Relaxed surfaces of MnFeB2 (P21/m)

Miller indices refer to the conventional cell with roughly a = 5.5 Å, b = 3.0 Å, c = 4.1 Å, beta = 90.2°. A slab's termination, or an adsorbate's site, needn't be the most stable one. Unless it was free, the lattice is the bulk crystal's, which may come from another functional.

A (210) slab (24 B, 12 Fe and 12 Mn atoms, net moment 51.8 μB), relaxed in r2SCAN:
48
Lattice="4.0852 0 0 -0.0251 8.045 0 0 0 25.0448" pbc="T T F"
B 3.529 1.453 7.177
B 2.527 5.54 7.185
Mn 3.583 3.583 7.257
Fe 2.487 7.626 7.423
B 0.457 0.131 7.673
B 1.552 4.174 7.692
Mn 0.472 6.029 7.743
Fe 1.517 1.978 7.755
B 2.473 3.357 9.096
B 3.613 7.387 9.139
Mn 3.58 1.489 9.314
Fe 2.502 5.506 9.338
Mn 0.467 3.899 9.711
Fe 1.5 7.909 9.713
B 1.543 2.035 9.882
B 0.439 6.046 9.883
B 2.501 1.218 11.151
B 3.572 5.244 11.168
Fe 2.508 3.374 11.313
Mn 3.539 7.4 11.312
Mn 0.47 1.755 11.729
Fe 1.498 5.777 11.728
B 0.433 3.906 11.876
B 1.514 7.936 11.884
B 3.576 3.103 13.169
B 2.471 7.118 13.16
Fe 2.512 1.233 13.316
Mn 3.54 5.255 13.315
Fe 1.502 3.635 13.732
Mn 0.446 7.655 13.733
B 0.438 1.765 13.877
B 1.509 5.791 13.893
B 3.571 0.964 15.162
B 2.466 4.975 15.163
Mn 3.542 3.111 15.334
Fe 2.485 7.145 15.332
Fe 1.508 1.504 15.707
Mn 0.43 5.521 15.731
B 1.537 3.653 15.949
B 0.372 7.668 15.906
Mn 3.538 0.981 17.302
Fe 2.493 5.032 17.29
B 2.458 2.836 17.352
B 3.553 6.879 17.372
Fe 1.498 7.428 17.622
Mn 0.427 3.427 17.788
B 1.483 1.47 17.859
B 0.481 5.557 17.868

A (211) slab (24 B, 12 Fe and 12 Mn atoms, net moment 54.3 μB), relaxed in r2SCAN:
48
Lattice="5.0299 0 0 -1.6263 7.2897 0 0 0 24.2628" pbc="T T F"
Mn 0 0.117 7.138
B 0.822 2.137 7.277
B 0.015 6.083 7.56
Fe 2.498 3.346 7.658
B 3.492 5.334 7.718
Fe 2.381 0.801 7.755
B 4.184 2.007 7.791
Mn 0.019 3.971 8.132
Mn 1.679 5.894 8.819
B 4.085 0.603 9.017
B 3.322 4.516 9.296
Fe 0.778 1.822 9.415
B 1.666 3.842 9.549
Fe -0.871 6.503 9.513
B 2.499 0.443 9.814
Mn 3.324 2.45 9.918
Mn -0.049 4.326 10.747
B 0.787 6.303 10.858
B 1.598 2.951 11.101
Fe 4.12 0.266 11.2
Fe 2.457 4.938 11.26
B -0.034 2.255 11.355
B -0.837 6.181 11.608
Mn 1.615 0.881 11.727
Mn 3.268 2.756 12.536
B -0.936 4.746 12.655
B -0.113 1.382 12.907
Fe 0.8 5.989 13.002
Fe 0.763 3.371 13.063
B 3.285 0.686 13.161
B 2.47 4.624 13.405
Mn 3.306 6.601 13.516
Mn 1.559 1.187 14.344
B 2.384 3.194 14.448
Fe -0.902 4.424 14.75
B 1.59 7.085 14.714
Fe 4.105 1.815 14.848
B -0.066 6.41 14.967
B 0.798 3.034 15.246
Mn 1.577 5.033 15.444
Mn 3.238 6.956 16.13
B 0.699 1.63 16.472
Fe 2.502 2.836 16.508
B -0.235 5.593 16.545
Fe 2.385 0.291 16.604
B 3.242 4.844 16.703
B 4.061 1.5 16.986
Mn -0.146 3.52 17.125

A (21-1) slab (24 B, 12 Fe and 12 Mn atoms, net moment 53.5 μB), relaxed in r2SCAN:
48
Lattice="5.0299 0 0 1.5855 7.2705 0 0 0 24.2959" pbc="T T F"
B 1.635 1.524 7.276
Fe 0.87 3.509 7.301
Mn 3.32 0.243 7.552
B 2.454 4.89 7.561
Mn 3.233 2.899 7.663
B 5.033 1.645 7.814
B 5.932 5.565 7.757
Fe 2.419 6.946 8.211
Fe 4.116 5.047 8.835
B 4.914 3.033 9.056
B 5.738 6.403 9.316
Mn 1.61 1.798 9.438
Mn 1.58 4.42 9.511
B 4.089 7.091 9.542
B 3.304 3.188 9.793
Fe 4.15 1.19 9.934
Fe 2.38 6.604 10.766
B 3.228 4.614 10.873
B 2.433 0.678 11.118
Mn 4.94 3.363 11.209
Mn 4.893 5.981 11.278
B 0.803 1.392 11.366
B 1.595 4.743 11.609
Fe 2.443 2.747 11.747
Fe 4.107 0.887 12.549
B 1.511 6.161 12.686
B 0.717 2.242 12.929
Mn 3.243 4.923 13.018
Mn 1.61 0.271 13.087
B 4.117 2.956 13.178
B 4.908 6.29 13.423
Fe 5.756 4.3 13.529
Fe 2.4 2.444 14.362
B 3.246 0.445 14.503
B 4.047 3.813 14.754
Mn 1.526 6.484 14.785
Mn 4.94 1.836 14.858
B 2.398 4.501 14.98
B 1.636 0.601 15.24
Fe 4.02 5.857 15.46
Fe 5.717 3.958 16.084
B 1.517 1.988 16.482
B 2.203 5.339 16.539
Mn 3.317 0.735 16.633
Mn 3.23 3.39 16.743
B 5.681 6.014 16.735
Fe 0.651 0.124 16.995
B 4.916 2.109 17.02

A (10-2) slab (24 B, 12 Fe and 12 Mn atoms, net moment 54.5 μB), relaxed in r2SCAN:
48
Lattice="2.9344 0 0 0 11.7216 0 0 0 24.775" pbc="T T F"
Mn 2.201 1.072 7.334
B 2.201 6.248 7.267
B 2.201 9.129 7.288
Fe 2.201 4.146 7.568
B 0.734 5.627 7.617
Mn 0.734 10.509 7.705
Fe 0.734 7.779 7.754
B 0.734 2.614 8.003
B 2.201 2.61 8.992
B 2.201 11.323 9.084
Mn 2.201 6.269 9.399
Fe 2.201 9.162 9.415
Fe 0.734 1.151 9.629
Mn 0.734 4.085 9.647
B 0.734 10.684 9.892
B 0.734 7.697 9.975
B 2.201 4.797 11.043
B 2.201 7.747 10.999
Fe 2.201 2.591 11.261
Mn 2.201 11.401 11.295
Fe 0.734 6.3 11.601
Mn 0.734 9.238 11.567
B 0.734 4.113 11.806
B 0.734 1.151 11.877
B 2.201 1.194 12.898
B 2.201 9.954 12.969
Mn 2.201 4.829 13.207
Fe 2.201 7.767 13.174
Mn 0.734 2.665 13.48
Fe 0.734 11.475 13.514
B 0.734 9.269 13.732
B 0.734 6.319 13.776
B 2.201 6.37 14.8
B 2.201 3.383 14.883
Fe 2.201 1.195 15.146
Mn 2.201 9.981 15.128
Fe 0.734 4.905 15.36
Mn 0.734 7.798 15.375
B 0.734 2.743 15.691
B 0.734 11.457 15.783
B 2.201 11.453 16.772
Fe 2.201 6.288 17.021
Mn 2.201 3.558 17.07
B 2.201 8.44 17.158
Fe 0.734 9.921 17.207
Mn 0.734 1.273 17.441
B 0.734 4.938 17.487
B 0.734 7.819 17.508

A (102) slab (24 B, 12 Fe and 12 Mn atoms, net moment 54.7 μB), relaxed in r2SCAN:
48
Lattice="2.9344 0 0 0 11.7565 0 0 0 24.7188" pbc="T T F"
B 0.734 3.59 7.198
B 0.734 0.629 7.281
B 2.201 4.224 7.443
Mn 0.734 5.781 7.401
Fe 0.734 8.88 7.472
Mn 2.201 2.049 7.676
Fe 2.201 11.029 7.741
B 2.201 7.337 7.993
B 0.734 7.303 8.991
B 0.734 10.302 9.142
Fe 0.734 3.632 9.332
Mn 0.734 0.694 9.405
Fe 2.201 5.814 9.612
Mn 2.201 8.783 9.621
B 2.201 2.184 9.925
B 2.201 10.968 9.906
B 0.734 2.168 10.962
B 0.734 5.087 11.011
Mn 0.734 7.287 11.236
Fe 0.734 10.248 11.306
Fe 2.201 0.662 11.555
Mn 2.201 3.611 11.565
B 2.201 5.792 11.755
B 2.201 8.762 11.841
B 0.734 8.742 12.877
B 0.734 11.713 12.964
Mn 0.734 2.137 13.154
Fe 0.734 5.086 13.164
Fe 2.201 7.256 13.412
Mn 2.201 10.217 13.483
B 2.201 0.661 13.708
B 2.201 3.58 13.757
B 0.734 3.564 14.794
B 0.734 6.536 14.813
Mn 0.734 8.721 15.098
Fe 0.734 11.691 15.107
Mn 2.201 5.054 15.314
Fe 2.201 2.116 15.387
B 2.201 7.202 15.577
B 2.201 10.202 15.727
B 0.734 10.167 16.726
Mn 0.734 3.699 17.042
Fe 0.734 6.475 16.977
Fe 2.201 8.624 17.247
B 0.734 1.524 17.276
Mn 2.201 11.724 17.318
B 2.201 5.119 17.438
B 2.201 2.158 17.521

A (11-1) slab (20 B, 10 Fe and 10 Mn atoms, net moment 43.9 μB), relaxed in r2SCAN:
40
Lattice="5.0299 0 0 -1.7323 5.9908 0 0 0 24.7858" pbc="T T F"
B 2.593 3.818 7.267
Mn 1.594 5.664 7.558
B 1.631 0.963 7.659
Fe -0.938 4.97 8.013
Fe 0.86 2.942 8.129
B -0.003 0.968 8.191
Mn 3.247 2.211 8.373
B 2.428 4.125 8.965
B 0.76 4.706 9.32
Mn 1.617 0.656 9.796
B -0.111 1.927 9.779
Fe 2.41 5.906 10.105
Fe -0.941 3.863 10.32
B 3.3 1.843 10.544
Mn 1.569 3.125 10.642
B 0.693 5.049 11.076
B -0.931 5.655 11.518
Mn -0.084 1.59 11.957
B 3.222 2.868 12.025
Fe 2.438 0.84 12.29
Fe 2.38 4.814 12.496
B 1.596 2.786 12.761
Mn -0.128 4.064 12.829
B -1.013 5.99 13.268
B 4.125 0.605 13.71
Mn 3.248 2.529 14.143
B 1.518 3.811 14.242
Fe 0.728 1.791 14.466
Fe 0.676 5.739 14.681
B -0.101 3.727 15.007
Mn 3.2 4.998 14.99
B 4.058 0.947 15.465
B 2.39 1.529 15.821
Mn 1.571 3.443 16.413
B -0.209 4.686 16.595
Fe 3.957 2.712 16.657
Fe 0.726 0.684 16.773
B 3.187 4.691 17.127
Mn 1.492 5.981 17.228
B 2.224 1.836 17.519

A (111) slab (20 B, 10 Fe and 10 Mn atoms, net moment 44.4 μB), relaxed in r2SCAN:
40
Lattice="5.0299 0 0 1.6916 6.0024 0 0 0 24.7769" pbc="T T F"
B 5.01 3.685 7.247
B 2.442 0.605 7.664
Fe 4.107 1.867 7.707
Mn 1.579 2.578 7.916
Mn 3.34 4.638 8.088
B 0.772 0.612 8.184
Fe 5.713 5.354 8.396
B 4.937 3.434 8.969
B 3.256 2.863 9.333
Fe 2.393 0.897 9.8
B 2.352 5.629 9.756
Mn 4.928 1.638 10.096
Mn 1.555 3.703 10.319
Fe 4.049 4.44 10.642
B 5.79 5.722 10.56
B 3.197 2.489 11.076
B 1.567 1.901 11.516
B 5.697 4.673 12.006
Fe 2.394 5.952 11.955
Mn 3.219 0.7 12.28
Mn 4.876 2.735 12.497
Fe 2.362 3.486 12.822
B 4.089 4.765 12.77
B 1.498 1.535 13.261
B 4.898 0.947 13.7
Fe 5.738 4.998 14.135
B 3.996 3.716 14.217
Mn 3.201 5.735 14.458
Mn 3.166 1.798 14.681
Fe 5.702 2.539 14.977
B 2.405 3.809 15.021
B 4.839 0.573 15.444
B 3.158 0.002 15.808
Fe 4.074 4.085 16.381
B 2.293 2.824 16.593
Mn 1.416 4.8 16.689
Mn 1.486 0.857 16.86
Fe 3.988 1.569 17.07
B 5.653 2.831 17.113
B 4.776 5.753 17.53

A (112) slab (28 B, 14 Fe and 14 Mn atoms, net moment 63.6 μB), relaxed in r2SCAN:
56
Lattice="6.2362 0 0 -2.7451 6.6028 0 0 0 24.4804" pbc="T T F"
Mn 1.549 5.616 7.108
Fe 0.399 0.609 7.231
B 4.659 1.108 7.432
B 3.636 2.479 7.442
B -0.094 4.217 7.4
B -0.591 5.849 7.507
Mn 3.981 4.579 7.7
Fe 1.562 3.026 7.799
Mn 2.94 0.929 8.67
Fe -0.827 2.67 8.664
B -1.543 6.23 8.944
B 2.265 4.559 9.003
B 0.874 1.408 9.104
B 3.287 3.064 9.076
Mn 5.353 0.069 9.303
Fe 0.16 4.999 9.383
Mn 1.566 3.003 10.384
Fe 3.992 4.683 10.354
B -0.179 1.687 10.526
B 0.88 6.594 10.6
B -0.522 3.422 10.716
B 1.905 5.122 10.663
Fe 1.529 0.433 10.929
Mn 3.978 2.09 10.897
Fe 5.368 0.114 11.947
Mn 0.182 5.039 11.965
B 4.675 3.713 12.14
B 2.255 2.022 12.216
B 3.264 0.546 12.264
B -1.901 5.457 12.34
Fe 0.151 2.454 12.533
Mn 2.592 4.132 12.515
Mn 1.541 0.478 13.583
Fe 3.99 2.135 13.552
B 0.869 4.049 13.817
B 3.296 5.749 13.764
B 1.894 2.577 13.88
B 5.698 0.881 13.955
Fe -1.218 4.487 14.126
Mn 1.208 6.167 14.096
Fe 2.614 4.172 15.098
Mn 0.167 2.499 15.177
B 4.645 1.16 15.376
B -0.513 6.107 15.404
B 4.317 2.941 15.537
B 0.509 4.612 15.478
Mn 2.579 1.64 15.81
Fe -2.635 6.501 15.816
Fe 1.212 6.145 16.682
Mn -1.207 4.592 16.78
B 1.884 0.089 17.039
B 0.86 1.46 17.048
B 3.365 3.322 16.974
B 2.868 4.954 17.081
Fe 5.12 1.959 17.249
Mn 1.225 3.555 17.373

A (11-2) slab (28 B, 14 Fe and 14 Mn atoms, net moment 63.8 μB), relaxed in r2SCAN:
56
Lattice="6.2362 0 0 2.778 6.589 0 0 0 24.5016" pbc="T T F"
Mn 4.112 6.376 7.078
Fe 6.444 4.854 7.301
B 3.371 0.299 7.436
B 1.844 3.447 7.37
B 4.297 1.726 7.458
B 2.328 5.052 7.528
Mn 6.377 2.261 7.72
Fe 3.978 3.804 7.778
Mn 2.552 1.864 8.648
Fe 5.028 0.177 8.705
B 3.282 5.453 8.949
B 5.689 3.784 9.04
B 0.865 0.628 9.066
B 4.653 2.309 9.081
Fe 5.381 5.893 9.329
Mn 7.791 4.222 9.386
Fe 6.375 2.23 10.374
Mn 3.961 3.902 10.369
B 1.876 0.916 10.533
B 7.095 5.807 10.621
B 2.244 2.654 10.704
B 6.04 4.355 10.682
Fe 3.975 1.321 10.901
Mn 2.948 6.261 10.935
Fe 7.765 4.273 11.98
Mn 5.343 5.942 11.966
B 5.686 1.25 12.228
B 3.26 2.94 12.163
B 3.628 4.692 12.339
B 7.438 6.382 12.274
Mn 1.545 1.69 12.536
Fe 5.358 3.359 12.521
Mn 3.94 1.371 13.567
Fe 2.913 6.311 13.601
B 7.083 3.277 13.819
B 4.643 4.977 13.798
B 6.029 1.825 13.88
B 2.233 0.127 13.969
Mn 2.926 3.73 14.133
Fe 6.749 5.402 14.128
Mn 5.332 3.41 15.115
Fe 1.507 1.739 15.172
B 3.244 0.415 15.436
B 8.471 5.323 15.421
B 7.434 3.848 15.461
B 3.605 2.179 15.553
Fe 5.318 0.866 15.796
Mn 4.335 5.768 15.854
Fe 2.909 3.828 16.724
Mn 6.747 5.371 16.781
B 4.56 2.58 16.974
B 2.591 5.906 17.043
B 0.739 0.744 17.066
B 5.043 4.185 17.131
Fe 6.68 2.778 17.2
Mn 2.776 1.256 17.424

A (011) slab (20 B, 10 Fe and 10 Mn atoms, net moment 44.7 μB), relaxed in r2SCAN:
40
Lattice="5.0299 0 0 -0.0204 5.5026 0 0 0 25.5846" pbc="T T F"
Mn 1.594 4.519 7.181
Fe 4.107 3.719 7.366
B 2.445 2.591 7.747
B 4.958 0.162 7.758
B 0.779 2.842 8.239
B 3.287 5.409 8.248
Mn 1.56 0.98 8.875
Fe 4.071 1.762 8.891
Fe 2.395 3.71 9.587
Mn 4.919 4.511 9.567
B 3.207 0.172 10.065
B 0.68 2.535 10.056
B 4.095 2.917 10.725
B 1.568 5.311 10.72
Mn 4.891 0.956 11.294
Fe 2.377 1.764 11.287
Fe 0.707 3.684 11.915
Mn 3.217 4.507 11.919
B 1.508 0.163 12.471
B 4.008 2.534 12.465
B 2.395 2.918 13.119
B 4.895 5.289 13.113
Mn 3.186 0.945 13.666
Fe 0.667 1.768 13.67
Fe 4.026 3.687 14.297
Mn 1.512 4.496 14.291
B 4.836 0.141 14.864
B 2.308 2.535 14.86
B 0.694 2.917 15.529
B 3.196 5.28 15.52
Mn 1.484 0.941 16.018
Fe 4.008 1.742 15.997
Fe 2.333 3.69 16.693
Mn 4.844 4.471 16.709
B 3.117 0.043 17.337
B 0.595 2.61 17.346
B 3.958 2.861 17.838
B 1.445 5.29 17.826
Fe 2.296 1.732 18.218
Mn 4.809 0.933 18.404

A (110) slab (16 B, 8 Fe and 8 Mn atoms, net moment 35.7 μB), relaxed in r2SCAN:
32
Lattice="4.0852 0 0 -0.0251 6.2362 0 0 0 24.2549" pbc="T T F"
Fe 2.479 0.447 7.315
B 0.437 1.09 7.517
B 2.542 4.687 7.718
Mn 0.466 5.344 8.105
Mn 3.594 2.881 8.354
B 1.562 3.611 8.676
B 3.606 0.847 9.013
Fe 1.527 1.534 9.324
Fe 2.497 5.38 9.79
B 0.434 6.066 10.127
B 2.484 3.277 10.223
Mn 0.466 3.972 10.629
Mn 3.56 1.587 11.024
B 1.541 2.276 11.383
B 3.575 5.732 11.59
Fe 1.527 0.186 11.947
Fe 2.508 4.002 12.307
B 0.434 4.691 12.665
B 2.494 1.912 12.872
Mn 0.475 2.601 13.231
Mn 3.569 0.215 13.626
B 1.551 0.911 14.031
B 3.576 4.358 14.128
Fe 1.513 5.044 14.465
Fe 2.508 2.653 14.931
B 0.429 3.34 15.242
B 2.473 0.577 15.579
Mn 0.441 1.306 15.901
Mn 3.544 5.079 16.15
B 1.468 5.737 16.537
B 3.598 3.097 16.738
Fe 1.556 3.741 16.939

A (101) slab (16 B, 8 Fe and 8 Mn atoms, net moment 36.5 μB), relaxed in r2SCAN with the first 13 atoms held:
32
Lattice="2.9344 0 0 0 6.8683 0 0 0 26.5741" pbc="T T F"
Fe 0.734 0.379 10.772
Mn 0.734 4.404 11.57
B 2.201 5.974 11.731
B 0.734 2.242 11.972
B 2.201 3.113 12.487
B 0.734 6.249 12.727
Mn 2.201 0.951 12.888
Fe 2.201 4.976 13.686
Fe 0.734 2.824 14.045
Mn 0.734 6.849 14.843
B 2.201 1.551 15.004
B 0.734 4.687 15.244
B 2.201 5.558 15.76
Fe 2.201 6.739 7.179
Fe 0.734 4.833 7.499
Mn 0.734 1.96 8.283
B 2.201 3.565 8.43
B 0.734 6.677 8.674
B 2.201 0.663 9.201
B 0.734 3.822 9.426
Mn 2.201 5.38 9.634
Fe 2.201 2.531 10.398
B 0.734 1.809 16.029
Mn 2.201 3.395 16.195
Fe 2.201 0.546 16.959
Fe 0.734 5.32 17.259
Mn 0.734 2.432 18.158
B 2.201 3.9 18.513
B 0.734 0.422 18.865
B 2.201 1.143 18.973
B 0.734 4.345 19.173
Mn 2.201 5.855 19.393
